Relaxed crystal structures

CsAg2VSe4 (Ama2), relaxed in r2SCAN+rVV10:
{"group": "Ama2", "cell": {"a": 7.9, "b": 19.528, "c": 6.03}, "sites": [["V", "4b", 0.25, 0.1136, 0], ["Ag", "4a", 0, 0, -0.0659], ["Ag", "4b", 0.25, 0.1134, 0.5011], ["Cs", "4b", 0.25, 0.3203, 0.75], ["Se", "4b", 0.25, 0.0134, 0.2192], ["Se", "4b", 0.25, 0.2104, 0.2118], ["Se", "8c", 0.0046, 0.1232, 0.7838]]}

RbAg2TaSe4 (I222), relaxed in r2SCAN+rVV10:
{"group": "I222", "cell": {"a": 6.681, "b": 7.742, "c": 8.77}, "sites": [["Rb", "2a", 0, 0, 0], ["Ta", "2c", 0, 0, 0.5], ["Ag", "4j", 0, 0.5, 0.1641], ["Se", "8k", 0.1913, 0.191, 0.3384]]}

CsAgHfSe2S (P21/m), relaxed in r2SCAN+rVV10:
{"group": "P2_1/m", "cell": {"a": 8.791, "b": 3.908, "c": 10.181, "beta": 113.26}, "sites": [["Cs", "2e", 0.2578, 0.25, 0.2749], ["Ag", "2e", 0.0676, 0.25, 0.607], ["Hf", "2e", 0.6796, 0.25, 0.1493], ["Se", "2e", 0.1202, 0.25, 0.877], ["S", "2e", 0.524, 0.25, 0.8745], ["Se", "2e", 0.7369, 0.25, 0.423]]}

CsAgHfSe2S (Pnma), relaxed in r2SCAN+rVV10:
{"group": "Pnma", "cell": {"a": 15.74, "b": 3.907, "c": 10.537}, "sites": [["Cs", "4c", 0.7603, 0.25, 0.4495], ["Ag", "4c", 0.0173, 0.25, 0.5916], ["Hf", "4c", 0.9885, 0.25, 0.1612], ["Se", "4c", 0.1247, 0.25, 0.7786], ["Se", "4c", 0.0944, 0.25, 0.3528], ["S", "4c", 0.9243, 0.25, 0.9331]]}

CsAgHfSe2S (Pnma), relaxed in r2SCAN+rVV10:
{"group": "Pnma", "cell": {"a": 13.469, "b": 3.876, "c": 12.248}, "sites": [["Cs", "4c", 0.3125, 0.25, 0.0504], ["Ag", "4c", 0.3364, 0.25, 0.7578], ["Hf", "4c", 0.4828, 0.25, 0.3504], ["Se", "4c", 0.1493, 0.25, 0.8094], ["Se", "4c", 0.0556, 0.25, 0.3412], ["S", "4c", 0.4139, 0.25, 0.5643]]}

CsAgHfSe2S (P21/m), relaxed in r2SCAN+rVV10:
{"group": "P2_1/m", "cell": {"a": 9.012, "b": 3.91, "c": 10.134, "beta": 112.87}, "sites": [["Cs", "2e", 0.2228, 0.25, 0.2581], ["Ag", "2e", 0.0699, 0.25, 0.6048], ["Hf", "2e", 0.6863, 0.25, 0.1573], ["S", "2e", 0.1403, 0.25, 0.8694], ["Se", "2e", 0.5338, 0.25, 0.8665], ["Se", "2e", 0.7446, 0.25, 0.4316]]}
